Relaxed surfaces of Nb3O6In4 (P-6m2)

Miller indices refer to the conventional cell with roughly a = 3.0 Å, c = 24.2 Å. A slab's termination, or an adsorbate's site, needn't be the most stable one. Unless it was free, the lattice is the bulk crystal's, which may come from another functional.

A (0001) slab (4 In, 3 Nb and 6 O atoms), relaxed in r2SCAN+rVV10:
13
Lattice="2.9776 0 0 -1.4888 2.5787 0 0 0 35.9902" pbc="T T F"
In 0 0 7.387
O 0 0 9.62
Nb 1.489 0.86 10.888
O 0 0 12.144
In 0 0 14.446
O 0 0 16.741
Nb 0 1.719 17.995
O 0 0 19.249
In 0 0 21.545
O 0 0 23.846
Nb 1.489 0.86 25.102
O 0 0 26.37
In 0 0 28.603

A (10-10) slab (20 In, 15 Nb and 30 O atoms), relaxed in r2SCAN+rVV10 with the first 16 atoms held:
65
Lattice="2.9776 0 0 0 24.2365 0 0 0 26.814" pbc="T T F"
Nb 1.489 0 11.688
Nb 0 7.113 12.547
Nb 0 17.123 12.547
O 1.489 1.253 13.407
In 1.489 3.55 13.407
O 1.489 5.861 13.407
O 1.489 8.38 13.407
In 1.489 10.605 13.407
In 1.489 13.631 13.407
O 1.489 15.856 13.407
O 1.489 18.376 13.407
In 1.489 20.686 13.407
O 1.489 22.983 13.407
Nb 0 0 14.267
Nb 1.489 7.113 15.126
Nb 1.489 17.123 15.126
Nb 0 7.082 7.57
In 1.489 10.569 7.638
In 1.489 13.667 7.638
Nb 0 17.155 7.57
In 1.489 3.35 7.875
In 1.489 20.886 7.875
O 1.489 5.841 8.282
O 1.489 8.352 8.285
O 1.489 15.884 8.285
O 1.489 18.396 8.282
O 1.489 1.226 8.426
O 1.489 23.01 8.426
Nb 0 0 9.113
Nb 1.489 7.094 10.019
Nb 1.489 17.142 10.019
In 0 10.59 10.557
In 0 13.646 10.557
In 0 3.524 10.688
In 0 20.713 10.688
O 0 1.23 10.833
O 0 8.367 10.832
O 0 15.869 10.832
O 0 23.007 10.833
O 0 5.864 10.85
O 0 18.373 10.85
O 0 1.243 15.969
O 0 5.888 15.987
O 0 8.363 15.974
O 0 15.873 15.974
O 0 18.348 15.987
O 0 22.993 15.969
In 0 3.582 16.127
In 0 20.654 16.127
In 0 10.567 16.209
In 0 13.67 16.209
Nb 1.489 0 16.785
Nb 0 7.128 17.699
Nb 0 17.109 17.699
O 1.489 5.906 18.403
O 1.489 8.381 18.385
O 1.489 15.855 18.385
O 1.489 18.331 18.403
O 1.489 1.247 18.543
O 1.489 22.989 18.543
In 1.489 3.778 18.937
In 1.489 20.458 18.937
In 1.489 10.463 19.031
In 1.489 13.773 19.031
Nb 0 0 19.22

A (10-11) slab (20 In, 15 Nb and 30 O atoms), relaxed in r2SCAN+rVV10 with the first 23 atoms held:
65
Lattice="2.9776 0 0 1.4888 24.3733 0 0 0 27.7663" pbc="T T F"
O 1.489 0.428 11.694
In 1.489 2.712 11.937
O 1.489 5.009 12.182
O 1.489 7.515 12.448
Nb 1.489 23.464 12.416
Nb 2.978 16.3 12.518
In 1.489 9.727 12.684
In 1.489 12.736 13.004
O 1.489 14.949 13.239
O 1.489 17.454 13.506
In 1.489 19.752 13.75
Nb 1.489 6.073 14.024
O 1.489 22.036 13.993
O 2.978 0.155 14.258
In 2.978 2.439 14.501
O 2.978 4.736 14.746
O 2.978 7.242 15.012
Nb 2.978 23.191 14.981
Nb 1.489 16.027 15.083
In 2.978 9.454 15.248
In 2.978 12.464 15.568
O 2.978 14.676 15.803
O 2.978 17.181 16.07
In 1.489 13.213 7.459
Nb 2.978 16.841 7.57
O 1.489 15.494 8.121
In 1.489 20.546 8.275
O 1.489 17.996 8.408
O 1.489 22.598 9.044
In 2.978 2.842 9.103
Nb 1.489 6.576 9.065
O 2.978 0.66 9.307
O 2.978 5.272 9.656
In 2.978 10.041 9.715
O 2.978 7.774 9.901
Nb 2.978 23.748 9.858
Nb 1.489 16.57 10
In 2.978 13.036 10.271
O 2.978 15.231 10.686
O 2.978 17.712 10.953
In 2.978 20.063 11.048
O 2.978 22.338 11.433
Nb 2.978 6.336 11.502
In 2.978 19.441 16.453
O 2.978 21.782 16.547
Nb 2.978 5.815 16.559
O 2.978 24.255 16.802
In 1.489 2.198 17.202
O 1.489 4.506 17.29
O 1.489 6.969 17.533
Nb 1.489 22.935 17.486
Nb 2.978 15.747 17.634
In 1.489 9.172 17.991
O 1.489 14.434 18.192
In 1.489 12.292 18.434
O 1.489 16.889 18.463
Nb 1.489 5.56 19.122
O 1.489 21.514 19.108
In 1.489 18.945 19.222
O 1.489 23.994 19.365
O 2.978 4.271 19.688
O 2.978 6.726 19.939
Nb 2.978 22.684 19.908
In 2.978 2.101 20.012
In 2.978 8.748 20.761

A (10-13) slab (20 In, 15 Nb and 30 O atoms), relaxed in r2SCAN+rVV10 with the first 25 atoms held:
65
Lattice="2.9776 0 0 1.4888 25.4412 0 0 0 26.8023" pbc="T T F"
O 2.978 15.106 11.132
O 1.489 7.199 11.315
O 1.489 25.067 11.605
O 2.978 17.506 11.898
In 1.489 9.319 11.992
Nb 2.978 23.612 12.043
In 2.978 1.814 12.303
Nb 1.489 5.47 12.568
In 2.978 19.707 12.601
In 1.489 12.202 12.912
O 2.978 4.015 13.006
Nb 2.978 15.79 13.155
O 2.978 21.895 13.299
O 1.489 14.321 13.589
O 2.978 6.415 13.772
O 2.978 24.283 14.061
In 2.978 8.535 14.448
O 1.489 16.722 14.355
Nb 1.489 22.827 14.499
In 1.489 1.03 14.76
Nb 2.978 4.685 15.024
In 1.489 18.923 15.057
In 2.978 11.418 15.369
O 1.489 3.231 15.462
Nb 1.489 15.006 15.612
In 2.978 3.449 7.117
In 2.978 21.562 7.443
In 1.489 13.774 7.565
Nb 1.489 6.979 7.804
O 2.978 5.54 8.086
Nb 2.978 17.288 8.383
O 2.978 23.434 8.551
O 1.489 15.862 8.683
O 2.978 7.95 8.899
In 2.978 10.214 9.126
O 1.489 0.346 9.297
O 1.489 18.266 9.44
Nb 1.489 24.409 9.591
In 1.489 2.499 9.755
In 1.489 20.572 10.072
Nb 2.978 6.222 10.154
In 2.978 13.035 10.29
O 1.489 4.8 10.564
Nb 1.489 16.557 10.733
O 1.489 22.713 10.848
O 1.489 21.153 15.784
O 2.978 13.562 16.044
O 1.489 5.606 16.214
O 1.489 23.532 16.471
O 2.978 15.913 16.782
Nb 2.978 22.129 16.91
In 1.489 7.681 17.094
In 2.978 0.303 17.51
Nb 1.489 3.882 17.472
O 2.978 2.522 17.746
In 2.978 17.922 17.852
Nb 2.978 14.241 18.11
In 1.489 10.683 18.156
O 2.978 20.454 18.303
O 1.489 12.813 18.367
O 2.978 4.859 18.512
O 2.978 22.84 18.949
O 1.489 15.169 19.01
Nb 1.489 21.501 19.252
In 2.978 6.668 19.719

A (10-12) slab (20 In, 15 Nb and 30 O atoms), relaxed in r2SCAN+rVV10 with the first 22 atoms held:
65
Lattice="2.9776 0 0 0 24.7792 0 0 0 26.9672" pbc="T T F"
O 0 4.659 11.447
O 1.489 17.437 11.53
O 0 7.123 11.971
In 1.489 19.697 12.01
In 0 9.299 12.434
O 1.489 21.943 12.489
Nb 1.489 15.854 12.95
O 1.489 24.395 13.01
In 0 12.259 13.064
Nb 0 5.526 13.389
In 1.489 1.862 13.488
O 0 14.436 13.527
Nb 0 22.99 13.59
O 1.489 4.122 13.969
O 0 16.9 14.052
O 1.489 6.586 14.494
In 0 19.16 14.533
In 1.489 8.763 14.957
O 0 21.407 15.011
Nb 0 15.317 15.473
O 0 23.858 15.532
In 1.489 11.723 15.587
In 0 6.717 5.566
In 0 9.506 6.787
O 1.489 22.951 7.758
In 1.489 2.766 7.999
O 1.489 0.584 8.105
Nb 1.489 16.716 8.093
Nb 0 6.512 8.452
Nb 0 23.993 8.532
O 0 15.405 8.571
O 0 17.863 8.932
O 1.489 5.188 8.983
In 0 20.42 9.13
O 1.489 7.582 9.485
In 1.489 9.842 9.576
O 0 22.488 10.044
In 1.489 12.862 10.24
O 0 0.105 10.494
Nb 0 16.36 10.483
In 0 2.4 10.806
Nb 1.489 6.038 10.904
O 1.489 14.969 11.046
Nb 1.489 23.518 11.12
Nb 1.489 5.019 15.87
O 1.489 13.921 16.037
Nb 1.489 22.478 16.068
In 0 1.354 16.17
O 0 3.653 16.508
O 1.489 16.34 16.564
O 0 6.096 16.9
In 1.489 18.545 17.135
O 1.489 20.916 17.565
Nb 1.489 14.78 17.984
O 1.489 23.365 18.034
Nb 0 4.6 18.398
In 0 7.763 18.419
In 0 11.251 18.407
O 0 13.425 18.4
Nb 0 22.024 18.471
O 1.489 3.299 18.936
O 0 15.852 18.927
In 1.489 1.097 18.983
O 1.489 5.814 19.159
In 0 17.822 19.848

A (10-14) slab (20 In, 15 Nb and 30 O atoms), relaxed in r2SCAN+rVV10 with the first 26 atoms held:
65
Lattice="2.9776 0 0 0 26.3402 0 0 0 26.5702" pbc="T T F"
O 0 1.353 11.075
O 0 14.889 11.231
O 1.489 22.444 11.644
In 1.489 9.513 11.746
Nb 0 20.954 11.944
O 0 3.672 12.062
In 0 17.015 12.136
Nb 0 13.063 12.322
In 1.489 24.558 12.543
O 1.489 11.561 12.617
In 0 5.719 12.933
O 0 19.128 13.035
Nb 0 1.833 13.148
O 1.489 0.343 13.448
O 1.489 13.879 13.604
O 0 21.434 14.017
In 0 8.503 14.118
Nb 1.489 19.945 14.317
O 1.489 2.662 14.435
In 1.489 16.005 14.508
Nb 1.489 12.053 14.695
In 0 23.548 14.916
O 0 10.551 14.99
In 1.489 4.709 15.306
O 1.489 18.118 15.408
Nb 1.489 0.823 15.52
In 0 6.461 6.978
In 0 19.36 7.168
In 1.489 0.491 7.532
Nb 0 14.888 7.72
O 1.489 13.509 7.919
O 0 21.112 8.451
O 1.489 2.524 8.642
Nb 0 3.986 8.6
O 1.489 15.839 8.794
In 0 10.617 9.02
O 0 23.385 9.417
Nb 1.489 21.983 9.58
In 1.489 18.104 9.685
O 1.489 4.669 9.899
In 1.489 6.948 9.979
Nb 1.489 14.032 9.995
In 0 25.495 10.05
O 0 12.56 10.276
O 1.489 20.17 10.668
Nb 1.489 2.816 10.823
O 0 12.837 15.949
O 0 25.715 15.862
O 1.489 20.437 16.341
Nb 0 19.002 16.634
O 0 1.671 16.739
In 1.489 7.52 16.778
Nb 0 11.051 17.112
O 1.489 9.604 17.249
In 0 14.745 17.191
In 1.489 22.673 17.63
O 0 17.203 17.867
Nb 0 26.239 17.95
In 0 3.395 18.08
O 1.489 11.889 18.095
O 1.489 24.843 18.152
O 0 19.516 18.736
O 1.489 0.86 18.884
Nb 1.489 18.159 18.909
In 0 6.169 19.333

A (11-20) slab (28 In, 21 Nb and 42 O atoms), relaxed in r2SCAN+rVV10:
91
Lattice="5.1574 0 0 0 24.2365 0 0 0 23.7129" pbc="T T F"
In 0.013 10.545 6.814
In 0.013 13.692 6.814
In 0.001 3.596 7.002
In 0.001 20.641 7.002
Nb 1.464 0 7.588
O 0.059 1.259 7.615
O 5.065 5.89 7.571
Nb 3.64 7.138 7.585
O 5.076 8.419 7.577
O 5.076 15.817 7.577
Nb 3.64 17.098 7.585
O 5.065 18.346 7.571
O 0.059 22.977 7.615
In 2.579 10.618 8.464
In 2.579 13.619 8.464
In 2.581 3.573 8.558
In 2.581 20.664 8.558
O 2.579 1.211 8.842
O 2.579 23.026 8.842
O 2.576 5.938 8.881
Nb 0.876 7.147 8.937
O 2.563 8.391 8.874
O 2.563 15.845 8.874
Nb 0.876 17.089 8.937
O 2.576 18.298 8.881
Nb 4.273 0 8.975
In 0.002 10.634 10.177
In 0.002 13.602 10.177
In 0.002 3.59 10.262
In 0.002 20.646 10.262
Nb 1.706 0 10.415
O 5.132 1.238 10.399
O 0.018 5.925 10.393
Nb 3.44 7.161 10.406
O 0.019 8.41 10.386
O 0.019 15.827 10.386
Nb 3.44 17.075 10.406
O 0.018 18.312 10.393
O 5.132 22.999 10.399
Nb 4.265 0 11.856
O 2.543 1.247 11.856
In 2.58 3.588 11.856
O 2.598 5.921 11.856
Nb 0.879 7.162 11.856
O 2.593 8.421 11.856
In 2.583 10.646 11.856
In 2.583 13.59 11.856
O 2.593 15.816 11.856
Nb 0.879 17.074 11.856
O 2.598 18.315 11.856
In 2.58 20.649 11.856
O 2.543 22.99 11.856
Nb 1.706 0 13.298
O 5.132 1.238 13.314
O 0.018 5.925 13.32
Nb 3.44 7.161 13.307
O 0.019 8.41 13.327
O 0.019 15.827 13.327
Nb 3.44 17.075 13.307
O 0.018 18.312 13.32
O 5.132 22.999 13.314
In 0.002 3.59 13.451
In 0.002 10.634 13.536
In 0.002 13.602 13.536
In 0.002 20.646 13.451
Nb 4.273 0 14.738
O 2.576 5.938 14.832
Nb 0.876 7.147 14.776
O 2.563 8.391 14.839
O 2.563 15.845 14.839
Nb 0.876 17.089 14.776
O 2.576 18.298 14.832
O 2.579 1.211 14.871
O 2.579 23.026 14.871
In 2.581 3.573 15.155
In 2.579 10.618 15.249
In 2.579 13.619 15.249
In 2.581 20.664 15.155
Nb 1.464 0 16.125
O 0.059 1.259 16.098
O 5.065 5.89 16.142
Nb 3.64 7.138 16.128
O 5.076 8.419 16.136
O 5.076 15.817 16.136
Nb 3.64 17.098 16.128
O 5.065 18.346 16.142
O 0.059 22.977 16.098
In 0.001 3.596 16.711
In 0.001 20.641 16.711
In 0.013 10.545 16.899
In 0.013 13.692 16.899

A (11-23) slab (32 In, 24 Nb and 48 O atoms), relaxed in r2SCAN+rVV10 with the first 38 atoms held:
104
Lattice="5.1574 0 0 2.5787 24.6446 0 0 0 26.316" pbc="T T F"
O 5.157 7.162 11.016
Nb 6.017 16.03 11.137
O 5.157 24.528 11.189
In 5.157 9.35 11.42
O 2.579 17.262 11.364
In 2.579 2.142 11.605
In 2.579 19.534 11.782
O 2.579 4.414 12.024
In 5.157 12.326 11.968
O 2.579 21.793 12.199
Nb 0.86 5.646 12.251
O 5.157 14.514 12.371
Nb 4.298 23.026 12.426
O 2.579 6.892 12.481
Nb 3.438 15.76 12.601
O 2.579 24.258 12.653
O 5.157 16.992 12.828
In 2.579 9.08 12.884
In 5.157 1.872 13.069
In 5.157 19.264 13.247
In 2.579 12.057 13.432
O 5.157 4.145 13.488
Nb 3.438 5.376 13.715
O 5.157 21.523 13.663
O 2.579 14.245 13.835
O 5.157 6.622 13.945
Nb 6.877 22.756 13.89
Nb 6.017 15.491 14.065
O 5.157 23.988 14.117
In 5.157 8.811 14.348
O 2.579 16.722 14.292
In 2.579 1.603 14.534
In 2.579 18.995 14.711
In 5.157 11.787 14.896
O 2.579 3.875 14.952
O 2.579 21.254 15.127
Nb 0.86 5.107 15.179
O 5.157 13.975 15.3
In 2.583 13.16 7.122
In 5.146 20.36 7.07
O 5.061 5.075 7.884
Nb 3.659 6.268 8.027
O 5.256 22.443 7.999
O 2.47 15.229 8.134
In 2.52 2.647 8.236
O 5.067 7.591 8.228
In 5.15 9.822 8.175
Nb 6.682 23.709 8.222
O 2.679 0.301 8.409
Nb 6.193 16.492 8.366
O 2.479 17.735 8.558
In 2.581 19.995 8.595
In 5.155 12.874 8.695
O 2.552 4.967 9.135
O 2.606 22.318 9.285
Nb 0.859 6.139 9.396
O 5.14 15.055 9.446
O 2.553 7.369 9.475
In 2.571 9.647 9.567
Nb 4.298 23.507 9.57
O 0.023 0.076 9.662
Nb 3.45 16.274 9.698
In 5.126 2.481 9.862
O 5.151 17.487 9.853
In 5.166 19.827 10.201
In 2.577 12.627 10.329
O 5.147 4.697 10.616
Nb 3.421 5.911 10.843
O 5.159 22.062 10.78
O 2.588 14.795 10.922
Nb 6.894 23.279 11.017
Nb 4.315 22.502 15.299
O 2.588 6.342 15.394
Nb 3.421 15.226 15.473
O 2.581 23.72 15.536
O 5.147 16.44 15.7
In 2.577 8.51 15.987
In 5.166 1.31 16.115
O 5.151 3.65 16.463
In 5.126 18.656 16.454
Nb 3.45 4.863 16.618
In 2.571 11.49 16.749
O 5.18 21.061 16.654
Nb 6.876 22.274 16.746
O 2.553 13.768 16.841
O 5.14 6.082 16.87
Nb 6.016 14.998 16.92
O 5.184 23.464 17.031
O 2.552 16.169 17.181
In 5.155 8.263 17.621
In 2.581 1.142 17.721
O 2.479 3.402 17.758
O 2.679 20.836 17.907
Nb 1.036 4.645 17.95
In 5.15 11.314 18.141
O 5.067 13.546 18.088
In 2.52 18.49 18.08
Nb 4.103 22.072 18.094
O 2.47 5.908 18.182
Nb 3.659 14.869 18.289
O 2.677 23.339 18.317
O 5.061 16.062 18.432
In 5.146 0.777 19.246
In 2.583 7.977 19.194

A (11-27) slab (32 In, 24 Nb and 48 O atoms), relaxed in r2SCAN+rVV10 with the first 42 atoms held:
104
Lattice="5.1574 0 0 2.5787 26.3822 0 0 0 25.504" pbc="T T F"
In 2.579 18.416 10.666
Nb 6.877 22.265 10.7
In 2.579 26.115 10.735
Nb 0.86 3.594 10.775
In 5.157 7.39 10.787
O 5.157 15.705 11.121
O 5.157 23.417 11.195
O 2.579 4.758 11.275
O 2.579 12.802 11.493
O 5.157 1.855 11.648
O 2.579 20.526 11.573
In 5.157 10.17 11.982
Nb 6.017 13.966 11.994
In 5.157 17.828 12.033
Nb 3.438 3.006 12.143
Nb 4.298 21.677 12.068
In 5.157 25.527 12.103
In 2.579 6.802 12.154
O 2.579 15.117 12.488
O 5.157 4.17 12.643
O 2.579 22.829 12.563
O 5.157 12.214 12.861
O 5.157 19.938 12.941
O 2.579 1.267 13.016
In 2.579 9.582 13.35
Nb 3.438 13.378 13.361
In 2.579 17.239 13.401
Nb 6.877 21.089 13.436
Nb 0.86 2.418 13.51
In 5.157 6.214 13.522
In 2.579 24.939 13.471
O 5.157 14.529 13.856
O 5.157 22.24 13.931
O 2.579 3.582 14.011
O 2.579 11.626 14.229
O 2.579 19.35 14.309
O 5.157 0.679 14.383
In 5.157 8.994 14.717
Nb 6.017 12.79 14.729
In 5.157 16.651 14.769
Nb 4.298 20.501 14.804
In 5.157 24.351 14.838
In 5.19 7.765 7.604
In 2.621 11.92 7.553
O 5.06 14.368 7.597
In 5.2 1.044 7.722
O 2.477 3.628 7.704
In 2.55 19.609 7.655
O 5.242 22.09 7.662
Nb 3.696 15.542 8.011
Nb 6.621 23.263 8.055
Nb 1.102 4.794 8.173
In 5.204 10.705 8.496
O 5.084 16.723 8.546
O 5.237 24.461 8.581
O 2.549 13.971 8.706
O 5.144 3.138 8.797
O 2.556 5.856 8.845
O 2.598 21.684 8.782
In 2.622 8.125 8.919
In 5.144 19.019 9.092
In 2.6 0.357 9.151
Nb 6.007 15.026 9.328
Nb 4.293 22.779 9.377
Nb 3.428 4.138 9.467
O 2.556 16.214 9.62
O 2.593 23.954 9.671
O 5.133 5.304 9.903
O 5.148 13.398 10.2
O 5.16 21.115 10.248
O 2.576 2.461 10.302
In 2.573 10.816 10.468
Nb 3.436 14.515 10.673
Nb 3.436 1.87 14.831
In 2.573 5.568 15.036
O 2.576 13.923 15.202
O 5.148 2.986 15.304
O 2.582 21.652 15.256
O 5.133 11.08 15.601
O 5.172 18.812 15.833
O 2.556 0.17 15.884
Nb 3.428 12.246 16.037
Nb 6.872 19.987 16.127
Nb 0.85 1.358 16.176
In 2.6 16.027 16.353
In 2.565 23.748 16.412
In 2.622 8.259 16.585
O 2.556 10.528 16.659
O 5.144 13.246 16.707
O 5.177 21.082 16.722
O 2.549 2.413 16.798
O 2.658 18.306 16.923
In 5.204 5.679 17.008
O 7.662 26.043 16.958
Nb 6.259 11.59 17.331
Nb 4.043 19.503 17.449
Nb 3.696 0.842 17.493
O 2.477 12.756 17.8
In 5.2 15.34 17.782
O 2.663 20.677 17.842
In 5.129 23.157 17.849
O 5.06 2.016 17.907
In 5.19 8.619 17.9
In 2.621 4.464 17.951

A (11-24) slab (32 In, 24 Nb and 48 O atoms), relaxed in r2SCAN+rVV10 with the first 40 atoms held:
104
Lattice="5.1574 0 0 0 24.9575 0 0 0 26.098" pbc="T T F"
O 0 17.845 10.928
Nb 4.298 23.892 10.88
Nb 3.438 6.197 11.132
O 2.579 0.151 11.179
In 2.579 12.882 11.241
O 0 7.428 11.434
In 0 20.089 11.479
In 2.579 2.382 11.727
O 2.579 15.043 11.772
In 0 9.588 11.965
O 0 22.319 12.027
Nb 0.86 16.273 12.075
O 2.579 4.626 12.279
Nb 1.719 23.536 12.326
O 2.579 17.49 12.373
Nb 0.86 5.842 12.578
O 0 24.753 12.625
In 0 12.527 12.687
O 2.579 7.072 12.88
In 2.579 19.733 12.925
In 0 2.027 13.173
O 0 14.688 13.218
In 2.579 9.233 13.411
Nb 3.438 15.918 13.52
O 2.579 21.964 13.473
O 0 4.27 13.725
O 0 17.135 13.819
Nb 4.298 23.181 13.772
Nb 3.438 5.487 14.023
In 2.579 12.172 14.133
O 2.579 24.398 14.071
O 0 6.717 14.326
In 0 19.378 14.371
In 2.579 1.671 14.619
O 2.579 14.333 14.664
In 0 8.878 14.857
O 0 21.609 14.919
Nb 0.86 15.563 14.966
O 2.579 3.915 15.17
Nb 1.719 22.826 15.218
In 0.02 3.617 7.065
In 2.454 9.575 7.074
O 5.02 15.723 7.787
Nb 3.634 17.041 7.924
O 2.645 23.242 7.919
O 5.063 5.663 8.05
In 2.454 12.448 8.032
O 5.061 18.291 8.094
Nb 4.037 24.437 8.112
In 0.038 20.694 8.162
O 2.654 0.765 8.439
Nb 3.627 6.922 8.377
In 2.589 3.084 8.583
In 5.079 10.306 8.582
O 5.118 8.076 8.772
In 5.028 13.679 8.881
O 2.539 15.684 8.959
O 0.018 23.06 9.093
O 2.577 5.412 9.321
Nb 0.873 16.873 9.263
O 2.569 18.083 9.366
Nb 1.706 24.205 9.502
O 0.009 0.462 9.595
Nb 0.864 6.528 9.736
In 2.602 20.484 9.746
O 2.563 7.757 9.997
In 5.154 2.778 10.153
In 2.551 10.004 10.329
O 5.15 15.356 10.408
O 2.578 22.688 10.616
Nb 3.423 16.598 10.685
O 0.012 4.999 10.843
O 2.591 16.762 15.256
Nb 0.844 5.162 15.413
O 5.156 24.03 15.482
O 2.571 6.404 15.69
In 5.129 11.756 15.769
In 2.575 18.982 15.945
O 5.142 14.003 16.101
In 0.023 1.276 16.352
Nb 3.443 15.232 16.362
O 2.588 21.298 16.503
Nb 4.284 22.513 16.596
O 5.147 3.677 16.732
Nb 3.451 4.887 16.835
O 5.156 16.349 16.777
O 2.597 23.657 17.005
O 5.118 6.076 17.139
In 2.45 8.082 17.217
O 2.539 13.685 17.326
In 2.5 11.454 17.516
In 0.01 18.676 17.515
Nb 1.048 14.838 17.721
O 0.075 20.995 17.659
In 2.616 1.066 17.936
O 2.482 3.469 18.004
O 2.484 16.097 18.048
Nb 1.458 22.281 17.986
In 5.033 9.312 18.067
Nb 1.056 4.719 18.174
O 0.066 23.476 18.179
O 2.441 6.038 18.311
In 5.032 12.185 19.024
In 2.598 18.144 19.033

A (11-26) slab (32 In, 24 Nb and 48 O atoms), relaxed in r2SCAN+rVV10 with the first 39 atoms held:
104
Lattice="5.1574 0 0 0 25.8303 0 0 0 25.8657" pbc="T T F"
In 2.579 0.757 10.888
O 0 13.848 10.953
Nb 1.719 22.741 11.058
O 0 5.804 11.162
In 2.579 18.895 11.227
Nb 3.438 15.037 11.391
O 0 23.917 11.491
In 2.579 11.246 11.581
O 2.579 2.925 11.687
O 0 16.212 11.825
In 0 7.891 11.931
O 2.579 21.05 12.021
Nb 0.86 4.1 12.121
In 0 0.242 12.285
O 2.579 13.333 12.35
Nb 4.298 22.226 12.455
O 2.579 5.289 12.559
In 0 18.38 12.624
Nb 0.86 14.522 12.788
O 2.579 23.402 12.888
In 0 10.731 12.978
O 0 2.41 13.084
O 2.579 15.697 13.222
In 2.579 7.376 13.328
O 0 20.535 13.418
Nb 3.438 3.585 13.518
O 0 12.818 13.747
In 2.579 25.557 13.682
Nb 1.719 21.711 13.851
O 0 4.774 13.956
In 2.579 17.865 14.021
Nb 3.438 14.007 14.185
O 0 22.887 14.285
In 2.579 10.216 14.375
O 2.579 1.895 14.481
O 0 15.183 14.619
In 0 6.861 14.725
O 2.579 20.021 14.815
Nb 0.86 3.07 14.914
In 2.658 8.562 7.138
In 0.259 12.906 7.26
O 2.679 17.17 7.602
O 5.044 4.473 7.673
In 2.83 11.522 7.686
In 2.621 1.908 7.825
In 2.513 19.371 7.886
O 0.056 22.404 8.047
Nb 3.674 5.669 8.077
O 5.13 14.809 8.285
In 0.098 9.047 8.413
Nb 1.456 23.555 8.363
O 5.133 6.767 8.688
Nb 3.623 16.025 8.681
O 2.558 4.044 8.787
O 0.078 24.807 8.847
O 2.6 22.123 9.166
In 0.022 1.285 9.27
O 5.073 17.156 9.27
Nb 0.84 5.081 9.399
O 2.56 14.486 9.485
In 5.13 19.427 9.512
Nb 4.284 23.191 9.724
O 2.55 6.262 9.768
O 2.59 24.4 9.943
In 5.13 11.775 10.066
Nb 0.857 15.52 10.055
O 5.145 3.448 10.326
In 2.608 8.48 10.277
O 2.564 16.716 10.413
O 0.001 21.572 10.661
Nb 3.425 4.595 10.756
O 2.569 12.33 15.179
Nb 4.312 21.23 15.196
In 0.008 24.999 15.201
O 2.577 4.263 15.31
Nb 0.829 13.537 15.541
In 0.014 17.292 15.574
O 2.591 22.387 15.621
O 5.15 1.433 16.007
O 2.557 14.712 15.958
In 0.017 9.68 16.153
Nb 3.45 2.617 16.271
In 2.547 6.247 16.416
O 0.024 19.588 16.351
Nb 1.724 20.771 16.578
O 0.001 11.919 16.666
In 2.58 24.522 16.742
O 5.137 3.756 16.766
Nb 3.377 13.091 16.906
In 2.605 16.821 17.111
O 0.033 21.896 17.112
O 2.499 0.992 17.158
O 5.05 14.271 17.38
O 2.662 19.137 17.474
Nb 1.1 2.219 17.597
In 2.605 9.296 17.623
O 2.48 3.422 17.929
In 5.118 5.916 17.874
Nb 4.051 20.363 17.915
O 2.491 11.625 18.083
O 2.675 21.562 18.246
In 5.148 23.962 18.24
Nb 1.012 12.82 18.252
In 0.059 16.206 18.663

A (11-22) slab (28 In, 21 Nb and 42 O atoms), relaxed in r2SCAN+rVV10 with the first 35 atoms held:
91
Lattice="5.1574 0 0 0 24.4188 0 0 0 25.1724" pbc="T T F"
O 0 7.955 10.653
In 2.579 20.35 10.676
In 0 10.163 10.924
O 2.579 22.63 10.956
Nb 4.298 23.874 11.108
O 2.579 0.699 11.261
In 0 13.167 11.293
In 2.579 2.979 11.541
O 0 15.375 11.564
Nb 3.438 16.632 11.719
O 2.579 5.272 11.823
O 0 17.876 11.872
Nb 0.86 6.516 11.976
O 2.579 7.773 12.13
In 0 20.169 12.153
In 2.579 9.981 12.402
O 0 22.449 12.433
Nb 1.719 23.693 12.586
O 0 0.518 12.739
In 2.579 12.985 12.771
In 0 2.798 13.019
O 2.579 15.193 13.042
Nb 0.86 16.451 13.197
O 0 5.091 13.301
O 2.579 17.694 13.349
Nb 3.438 6.334 13.454
O 0 7.591 13.608
In 2.579 19.987 13.631
In 0 9.8 13.879
O 2.579 22.267 13.911
Nb 4.298 23.511 14.064
O 2.579 0.336 14.217
In 0 12.804 14.248
In 2.579 2.616 14.497
O 0 15.012 14.52
In 5.133 10.459 7.55
In 2.559 20.668 7.53
O 5.062 5.687 7.65
Nb 3.668 6.893 7.721
O 5.071 8.213 7.86
In 0.036 13.614 7.951
O 2.664 22.844 8.169
In 2.527 3.272 8.262
Nb 4.089 24.122 8.316
O 2.666 0.949 8.426
O 5.053 15.69 8.763
O 2.551 5.659 8.896
Nb 3.604 16.959 8.931
In 2.557 10.344 9.037
In 5.15 20.445 8.955
Nb 0.857 6.835 9.1
O 2.55 8.068 9.102
O 5.059 18.197 9.06
In 2.6 13.355 9.498
O 0.017 22.804 9.476
O 0.012 0.808 9.704
In 5.125 3.211 9.748
Nb 1.706 24.006 9.681
O 2.558 15.567 10.084
Nb 0.868 16.798 10.266
O 5.142 5.471 10.403
O 2.57 18.016 10.371
Nb 3.421 6.697 10.551
Nb 3.421 16.27 14.621
O 2.57 4.95 14.801
O 5.142 17.495 14.77
Nb 0.868 6.168 14.906
O 2.558 7.399 15.089
In 5.125 19.756 15.424
O 0.012 22.159 15.468
Nb 1.706 23.379 15.491
O 0.017 0.163 15.696
In 2.6 9.611 15.674
O 5.059 4.77 16.113
In 2.557 12.623 16.136
O 2.55 14.898 16.07
Nb 0.857 16.131 16.073
In 5.15 2.522 16.217
Nb 3.604 6.007 16.242
O 2.551 17.307 16.276
O 5.053 7.276 16.409
O 2.666 22.018 16.746
In 2.527 19.694 16.91
Nb 4.089 23.263 16.856
O 2.664 0.122 17.004
In 0.036 9.352 17.221
O 5.071 14.753 17.312
Nb 3.668 16.074 17.452
O 5.062 17.279 17.522
In 2.559 2.298 17.642
In 5.133 12.507 17.623
